Relaxed structures: amorphous In66Zn16Ga11Sn7 oxide

A learned potential made each cell by melting and quenching, and DFT then relaxed it at 0 K.

A cell of the glass, with its volume free (Ga5In27O60Sn3Zn6), relaxed in r2SCAN+rVV10:
101
Lattice="10.9304 0 0 0 10.9304 0 0 0 10.9304" pbc="T T T"
O 7.357 3.262 0.006
In 3.34 3.651 0.034
O 9.796 0.934 0.341
O 8.189 6.718 0.305
O 0.828 9.538 0.338
O 6.179 9.109 0.374
Zn 9.93 5.908 0.639
O 3.497 8.785 0.763
O 5.489 6.538 0.988
O 3.367 0.601 1.073
O 1.575 2.889 1.09
In 1.801 7.707 1.223
In 7.979 1.631 1.258
O 2.55 5.65 1.423
In 10.064 10.01 1.565
O 6.048 1.045 1.741
O 4.614 3.873 1.672
In 4.841 10.23 1.812
In 7.307 7.872 1.916
Ga 4.297 5.638 2.114
In 2.005 1.279 2.441
In 1.141 4.402 2.537
O 10.375 5.6 2.488
O 9.326 8.273 2.532
O 9.121 2.807 2.584
O 8.654 0.146 2.848
Zn 5.299 2.427 2.89
O 0.572 10.812 2.973
O 7.436 6.205 3.167
O 1.219 7.776 3.164
O 6.095 9.121 3.237
In 8.584 4.495 3.507
O 3.494 1.938 3.733
Ga 10.374 7.192 3.72
O 0.78 2.632 3.754
O 4.315 6.368 3.823
O 3.427 9.998 3.763
In 10.035 1.364 3.973
O 6.414 3.819 3.978
Zn 7.195 10.707 4.076
O 1.827 4.789 4.538
In 4.549 8.391 4.545
O 5.956 1.173 4.579
In 1.408 9.511 4.558
In 6.173 5.805 4.734
Zn 2.486 2.927 5.019
O 9.66 5.655 4.972
O 10.831 8.234 5.244
In 4.099 0.487 5.303
O 9.282 2.8 5.485
O 10.797 0.151 5.576
In 6.037 2.881 5.82
In 0.102 4.251 5.834
In 2.621 6.134 5.866
O 2.851 8.136 5.889
O 7.728 10.397 5.939
O 5.633 7.313 6.086
O 8.189 7.862 6.168
In 9.556 9.47 6.258
O 4.123 2.285 6.397
O 5.035 9.759 6.364
O 6.917 4.828 6.488
O 2.472 10.64 6.54
O 1.364 2.709 6.687
Ga 6.736 8.933 6.668
O 3.951 4.881 6.818
In 8.649 6.106 6.993
O 1.011 5.735 7.087
In 0.775 0.72 7.427
Sn 8.759 2.748 7.402
Sn 3.514 9.122 7.635
O 6.884 2.32 7.67
O 9.706 4.453 7.671
In 3.077 3.215 7.947
In 5.413 5.896 7.896
O 10.326 10.032 8.165
O 9.913 1.697 8.537
O 7.106 8.983 8.543
O 9.803 7.221 8.6
O 4.339 7.53 8.685
O 7.28 6.222 8.839
O 1.943 9.044 8.889
In 0.365 5.422 9.015
O 4.405 10.277 9.143
O 1.431 1.086 9.392
Zn 9.071 0.107 9.53
O 1.929 4.07 9.456
Sn 0.065 8.667 9.537
O 3.982 2.15 9.585
In 6.002 2.383 9.616
O 5.125 4.551 9.598
Ga 8.19 7.742 9.567
Ga 6.166 10.081 9.706
O 7.192 0.644 9.95
In 2.624 10.584 10.349
In 0.163 2.447 10.402
O 10.239 4.338 10.48
O 9.17 9.169 10.473
O 0.54 6.933 10.607
Zn 4.692 7.779 10.567
In 6.75 5.21 10.788

A cell of the glass, with its volume free (Ga4In28O61Sn3Zn7), relaxed in r2SCAN+rVV10:
103
Lattice="11.0407 0 0 0 11.0407 0 0 0 11.0407" pbc="T T T"
O 0.997 1.366 0.129
O 4.488 10.476 0.176
O 4.922 5.739 0.39
In 3.251 7.01 0.557
O 7.665 10.288 0.607
In 4.13 3.846 0.921
O 8.723 1.924 0.991
Ga 5.983 9.561 0.985
O 2.017 4.011 1.27
In 6.622 6.639 1.385
O 10.761 9.759 1.39
O 7.166 4.613 1.525
Zn 6.776 1.821 1.58
O 10.623 5.748 1.574
Ga 3.965 0.163 1.789
O 3.452 1.894 1.765
In 9.231 4.097 1.807
In 10.209 7.751 1.816
In 9.17 0.08 1.924
Sn 1.325 2.23 1.924
O 5.762 0.117 2.291
O 5.538 8.276 2.25
O 8.23 7.609 2.397
O 2.878 6.454 2.461
O 10.939 0.937 2.775
In 1.194 5.24 2.778
O 10.926 3.452 2.878
O 2.851 10.29 2.922
O 4.646 4.106 3.132
In 0.802 10.148 3.284
O 7.193 2.211 3.395
O 0.556 8.117 3.511
O 8.354 10.439 3.725
Zn 3.799 2.52 3.831
In 6.746 4.218 3.771
O 8.777 4.815 3.818
O 1.912 2.282 3.942
In 7.092 8.277 3.967
In 4.034 5.969 4.153
In 6.504 0.457 4.29
O 6.183 6.319 4.319
In 10.986 2.118 4.678
O 1.805 5.547 4.842
In 3.741 9.823 4.755
O 4.591 1.168 4.927
O 3.251 7.811 4.903
O 5.748 9.561 4.992
Ga 1.269 7.404 5.114
O 0.297 10.947 5.2
Ga 9.515 5.232 5.4
O 10.55 6.783 5.609
In 9.24 10.568 5.702
O 6.891 3.885 5.836
O 8.129 8.559 5.799
O 9.371 1.713 6.041
O 10.737 3.917 6.057
O 4.406 5.323 6.212
O 7.25 0.24 6.344
O 2.979 10.571 6.5
In 6.427 5.84 6.559
Zn 3.608 7.231 6.815
O 1.652 8.182 6.83
In 3.726 1.401 6.865
In 7.266 2.225 6.893
O 8.481 5.852 6.852
In 1.355 4.831 6.951
In 6.502 9.433 7.145
Sn 9.472 7.638 7.168
O 2.62 3.128 7.254
O 10.173 9.521 7.25
In 1.045 10.349 7.289
O 5.439 7.626 7.388
In 10.202 2.693 7.804
O 5.382 2.384 7.862
O 2.685 5.926 8.105
O 0.522 1.198 8.158
In 4.201 4.317 8.172
O 10.787 6.67 8.391
O 7.961 8.351 8.41
O 8.269 2.529 8.778
O 6.074 5.247 8.807
O 5.64 10.409 8.78
O 3.261 0.801 8.947
O 0.433 3.979 8.925
In 1.606 7.614 8.922
O 1.542 9.68 9.325
In 1.832 2.344 9.426
Zn 5.529 7.197 9.352
Zn 3.627 9.906 9.428
In 5.153 1.219 9.668
O 3.746 7.973 9.813
O 9.591 10.662 9.892
O 3.602 3.377 9.974
Zn 8.873 1.335 10.205
In 7.204 4.101 10.157
Sn 8.413 9.026 10.207
In 10.679 5.684 10.272
Zn 0.394 10.574 10.599
O 9.145 4.383 10.7
O 1.353 6.787 10.819
O 9.573 7.583 10.835
O 6.598 8.069 10.776
O 5.987 2.556 11.03

A cell of the glass, with its volume free (Ga4In26O58Sn3Zn7), relaxed in r2SCAN+rVV10:
98
Lattice="10.8078 0 0 0 10.8078 0 0 0 10.8078" pbc="T T T"
O 2.915 5.484 0.001
In 6.57 1.081 0.172
O 8.16 2.592 0.288
In 3.175 9.48 0.47
In 10.086 3.323 0.637
In 1.023 6.466 0.555
Ga 2.474 2.247 0.681
In 7.887 5.954 0.669
O 6.452 7.481 0.776
In 9.198 9.094 0.776
O 7.305 10.005 0.913
In 4.642 6.221 0.957
O 10.268 10.776 1.043
O 2.462 0.532 1.393
O 9.573 7.158 1.39
O 1.77 8.211 1.53
O 6.284 4.968 1.695
O 5.75 2.028 1.785
O 3.027 3.355 2.025
O 8.989 4.594 1.964
O 0.361 2.519 2.249
O 4.219 9.309 2.28
In 7.417 3.155 2.352
O 0.985 5.597 2.464
Ga 10.362 0.906 2.64
In 6.241 9.104 2.572
O 4.2 6.377 2.984
O 8.679 1.58 3.082
In 4.411 2.48 3.284
In 9.777 6.091 3.324
In 2.251 7.168 3.307
In 2.625 10.359 3.254
In 1.447 3.805 3.431
O 7.015 7.486 3.607
O 0.63 10.768 3.785
In 6.055 5.687 3.871
O 6.318 10.725 3.851
O 6.021 3.555 4.155
O 8.831 9.401 4.237
O 0.258 7.399 4.37
O 3.793 0.8 4.514
O 8.242 5.308 4.628
O 2.719 8.791 4.658
In 8.122 0.532 4.79
O 2.89 3.257 4.804
O 0.056 4.616 4.843
In 10.693 9.316 5.19
O 2.694 6.215 5.267
Zn 7.563 8.261 5.303
Ga 5.247 10.743 5.393
O 9.463 2.11 5.736
Sn 4.001 7.754 5.825
O 5.57 8.96 5.804
Sn 9.183 4.072 5.913
O 5.288 6.114 5.972
O 6.535 1.196 6.086
Zn 6.091 3.093 6.061
Zn 3.471 4.663 6.149
In 0.806 6.226 6.175
In 2.819 1.631 6.259
O 1.053 10.607 6.517
O 9.014 10.452 6.626
O 4.383 3.19 7.011
O 7.453 4.089 7.053
O 10.698 7.953 7.052
O 4.231 0.34 7.2
O 7.896 7.696 7.158
Sn 10.354 1.079 7.319
O 1.24 2.26 7.366
O 10.18 5.13 7.355
O 3.056 8.052 7.532
In 6.735 6.021 7.645
O 2.144 5.107 7.721
Zn 6.153 0.732 7.914
In 1.264 9.15 8.128
Ga 8.65 9.328 8.107
O 9.69 2.6 8.515
In 0.754 3.781 8.682
O 7.075 10.101 8.742
In 9.835 6.598 8.836
O 10.284 10.441 8.835
O 5.11 5.596 8.932
In 4.699 3.6 9.041
In 3.094 6.555 8.996
Zn 3.67 0.544 9.051
Zn 8.014 3.361 9.093
O 6.331 2.259 9.151
O 8.005 5.433 9.423
O 0.998 7.395 9.457
O 2.126 10.313 9.618
O 8.832 8.239 9.678
O 3.471 2.293 9.914
In 6.105 8.886 10.097
O 10.683 5.008 10.242
Zn 0.514 0.444 10.321
O 4.196 7.901 10.271
O 0.896 2.396 10.427
O 4.93 10.629 10.379

A cell of the glass, with its volume free (Ga5In27O60Sn3Zn6), relaxed in r2SCAN+rVV10:
101
Lattice="10.9262 0 0 0 10.9262 0 0 0 10.9262" pbc="T T T"
O 0.946 2.442 0.047
Ga 1.159 10.193 0.005
In 4.383 3.204 0.136
In 2.932 7.059 0.057
O 6.956 6.253 0.337
O 8.769 3.557 0.415
O 9.04 8.338 0.49
O 6.626 9.468 0.491
O 3.913 5.253 0.574
O 10.538 0.063 0.682
O 5.177 1.001 0.834
O 1.322 8.512 0.816
O 4.095 8.564 0.87
In 7.064 2.164 1.103
In 8.519 10.287 1.128
O 10.347 6.138 1.201
O 2.23 0.154 1.713
O 1.386 4.381 1.828
Sn 1.332 2.105 1.977
O 3.335 2.688 1.988
O 5.917 3.73 1.991
Zn 9.648 4.277 2.013
Ga 6.624 5.397 1.96
Ga 9.107 7.364 2.102
In 5.869 8.407 2.105
O 10.268 2.391 2.444
In 2.508 8.967 2.476
In 4.153 0.807 2.604
O 7.835 0.785 2.55
In 3.46 4.846 2.594
Ga 0.713 6.1 2.591
O 2.425 6.801 2.617
O 8.259 5.736 2.838
O 7.874 8.645 2.88
O 5.461 6.496 3.028
O 4.539 9.569 3.207
O 10.541 7.583 3.483
O 10.663 4.877 3.726
In 9.247 1.469 4.017
O 1.467 1.79 3.975
O 2.88 4.369 4.507
O 2.108 9.561 4.471
O 4.302 0.844 4.695
In 9.365 6.13 4.736
Zn 8.033 9.072 4.811
O 7.601 2.471 4.932
In 0.94 3.612 4.897
Ga 5.791 6.474 4.902
O 9.501 10.425 5.009
In 0.323 8.777 5.348
In 4.268 9.38 5.27
O 5.651 4.734 5.387
O 7.406 7.203 5.435
In 2.174 0.615 5.502
In 6.29 1.052 5.51
O 6.344 9.89 5.723
O 10.312 2.296 5.801
O 4.597 7.456 5.914
In 3.901 3.841 6.212
O 9.704 7.692 6.166
O 0.539 4.97 6.384
O 8.767 5.066 6.406
In 7.09 3.832 6.562
O 2.5 2.243 6.815
O 0.794 10.448 6.76
O 5.421 2.427 6.919
O 1.511 7.792 6.854
In 9.88 0.507 6.986
O 3.462 10.316 7.009
O 7.833 0.632 7.338
In 10.132 3.714 7.519
Sn 8.385 6.848 7.461
O 3.589 5.194 7.734
In 6.778 9.811 7.847
In 1.632 5.907 7.903
In 4.801 6.873 7.978
In 4.002 1.229 8.069
O 6.681 5.825 8.09
Sn 2 9.262 8.15
O 8.197 3.305 8.311
O 8.266 8.543 8.523
O 10.616 1.659 8.578
O 5.639 0.326 8.924
Zn 1.525 2.398 8.906
O 0.688 4.147 8.894
O 3.116 7.719 8.946
Zn 7.12 1.719 8.981
O 5.641 8.496 9.039
O 9.315 6.079 9.111
O 0.373 9.244 9.358
O 3.333 2.517 9.47
O 2.69 10.524 9.712
In 7.674 4.763 9.867
O 1.276 6.259 10.037
O 6.263 3.163 10.167
Zn 7.258 7.968 10.243
In 10.538 7.478 10.276
In 4.785 10.118 10.494
O 8.058 0.897 10.569
In 9.915 1.831 10.571
Zn 0.933 4.501 10.827

A cell of the glass, with its volume free (Ga5In27O59Sn2Zn7), relaxed in r2SCAN+rVV10:
100
Lattice="10.8757 0 0 0 10.8757 0 0 0 10.8757" pbc="T T T"
O 6.797 9.338 0.113
O 0.938 0.05 0.202
O 8.077 1.498 0.218
Ga 4.364 2.934 0.346
O 8.094 6.705 0.314
In 0.416 8.803 0.256
O 2.637 2.395 0.424
O 10.589 2.639 0.395
Ga 1.243 3.608 0.36
O 9.402 9.855 0.442
In 2.929 6.086 0.491
In 6.244 5.79 0.604
O 4.5 4.661 0.738
Zn 2.748 0.473 0.751
O 2.237 8.052 0.835
Zn 5.06 8.75 0.828
In 10.05 0.81 1.237
In 9.965 5.72 1.197
O 5.478 1.893 1.497
O 1.098 5.031 1.539
In 8.134 8.464 1.533
In 7.461 2.801 1.755
O 10.163 7.703 1.936
O 8.981 4.285 2.446
O 3.443 0.575 2.583
O 3.319 6.222 2.574
O 0.604 1.573 2.667
O 6.64 6.135 2.655
O 4.759 8.441 2.685
O 8.776 1.43 2.898
In 2.648 8.191 2.974
O 7.159 9.46 3.036
O 1.126 9.639 3.128
Ga 1.8 0.469 3.452
Sn 4.754 1.952 3.466
O 6.555 3.307 3.575
Zn 4.998 6.423 3.58
In 10.241 2.846 3.72
Zn 2.435 4.961 3.699
Sn 7.732 5.031 4.008
In 10.565 8.248 3.982
Ga 5.429 9.427 4.143
In 7.947 0.056 4.223
O 3.856 3.478 4.295
O 5.695 0.477 4.45
O 9.075 6.627 4.408
O 0.95 4.066 4.521
O 1.224 6.92 4.459
O 3.634 9.104 4.871
O 2.569 1.133 4.99
O 3.862 5.985 5.123
O 9.286 9.437 5.051
O 9.095 3.997 5.159
O 6.614 5.798 5.487
O 10.623 1.589 5.557
In 10.712 5.557 5.674
O 6.495 9.222 5.724
In 7.825 7.606 6.02
O 8.086 0.998 6.097
In 1.549 2.637 6.062
In 4.829 4.424 6.108
In 2.801 7.448 6.079
O 1.236 9.058 6.231
In 2.726 10.468 6.322
Zn 9.911 10.792 6.314
In 6.224 0.349 6.827
In 9.23 2.72 6.839
O 5.553 2.508 6.969
O 9.616 6.831 7.02
O 2.992 3.705 7.218
O 0.226 4.015 7.215
O 1.458 6.41 7.344
O 4.301 10.845 7.638
O 1.933 1.176 7.719
O 4.03 7.947 7.734
In 0.271 8.158 7.866
Zn 3.796 1.957 8.045
O 9.941 9.961 8.034
Ga 1.707 4.76 8.134
O 5.236 5.183 8.083
O 8.212 4.071 8.17
O 7.373 7.607 8.284
Zn 5.493 7.003 8.545
O 9.879 1.772 8.593
In 6.268 3.574 8.719
O 7.025 10.862 8.715
In 0.504 0.414 9.015
In 8.831 6.17 8.953
O 1.575 9.32 9.124
In 3.639 9.352 9.114
In 8.325 9.34 9.341
O 5.01 2.149 9.667
O 10.065 7.821 9.664
In 9.077 3.111 9.949
O 2.062 4.742 9.912
O 10.04 4.986 10.12
O 4.811 7.154 10.545
In 6.231 0.497 10.576
O 7.116 3.982 10.751
O 4.25 10.374 10.787

A cell of the glass, with its volume free (Ga4In26O57Sn3Zn6), relaxed in r2SCAN+rVV10:
96
Lattice="10.7604 0 0 0 10.7604 0 0 0 10.7604" pbc="T T T"
In 3.375 6.278 0.194
In 8.698 2.526 0.387
In 0.249 0.024 0.543
In 8.589 8.329 0.482
O 4.851 9.647 0.471
O 2.113 2.696 0.999
O 10.162 3.94 1.027
O 4.752 4.708 1.046
O 7.753 6.285 1.142
In 3.287 0.596 1.177
In 0.642 7.288 1.509
O 10.084 9.175 1.711
O 6.663 0.411 1.9
O 9.624 1.216 1.872
O 2.261 5.702 1.902
O 7.459 3.419 2.01
O 1.465 0.429 2.221
In 6.119 5.654 2.33
In 0.495 2.488 2.443
In 3.309 3.846 2.369
Zn 8.929 4.901 2.361
O 4.973 7.472 2.431
Sn 5.592 9.373 2.36
O 7.567 8.866 2.64
O 4.691 2.251 2.916
O 1.859 8.159 2.89
O 3.962 10.344 2.978
Sn 6.678 2.019 3.146
O 10.035 6.522 3.107
In 9.149 10.365 3.2
In 3.218 6.817 3.576
Zn 1.694 9.82 3.643
Zn 8.385 7.483 3.726
O 2.087 2.759 3.832
O 10.093 3.761 3.785
O 4.511 5.069 3.782
O 7.518 5.661 3.928
O 8.147 1.058 4.34
Ga 0 5.462 4.405
In 3.73 1.223 4.479
O 10.684 10.094 4.553
O 1.756 5.603 4.809
O 6.635 2.881 5.005
O 5.387 0.031 5.315
In 9.096 2.878 5.405
O 3.555 7.79 5.373
O 2.497 10.608 5.458
In 5.079 4.202 5.58
O 8.241 7.954 5.618
In 1.713 3.378 5.852
Ga 0.703 0.175 5.968
O 0.157 1.972 6
O 3.709 2.697 6.014
O 9.789 5.089 6.021
In 7.887 6.002 6.022
In 7.008 0.811 6.236
In 4.27 9.399 6.426
In 2.348 6.746 6.689
O 6.53 4.871 7.004
O 3.956 5.396 7.052
O 8.219 2.277 7.202
O 8.371 10.375 7.2
O 1.43 4.852 7.29
O 5.827 8.094 7.424
O 0.609 7.392 7.716
In 7.91 8.488 7.738
O 0.633 10.46 7.708
Ga 10.503 5.707 7.774
Zn 5.474 6.201 7.998
O 3.066 8.562 8.051
Zn 6.941 3.322 8.214
O 8.602 6.539 8.159
Ga 3.242 4.128 8.256
O 5.026 10.648 8.334
O 2.142 2.579 8.359
In 9.597 0.659 8.506
O 4.905 3.186 8.601
In 3.558 1.241 8.89
O 10.109 4.429 9.024
Sn 1.25 8.93 9.002
In 4.871 8.68 9.331
O 7.91 1.205 9.763
O 2.523 4.854 9.777
O 5.027 6.692 9.796
O 7.201 9.013 9.839
O 10.165 9.579 9.77
O 7.327 3.89 10.024
O 10.516 1.726 10.059
In 0.941 3.497 10.073
In 8.669 5.499 10.115
O 2.215 10.666 10.12
In 6.312 0.233 10.418
Zn 5.4 3.498 10.505
O 1.967 7.865 10.606
O 4.693 1.607 10.729
O 10.056 6.929 10.721
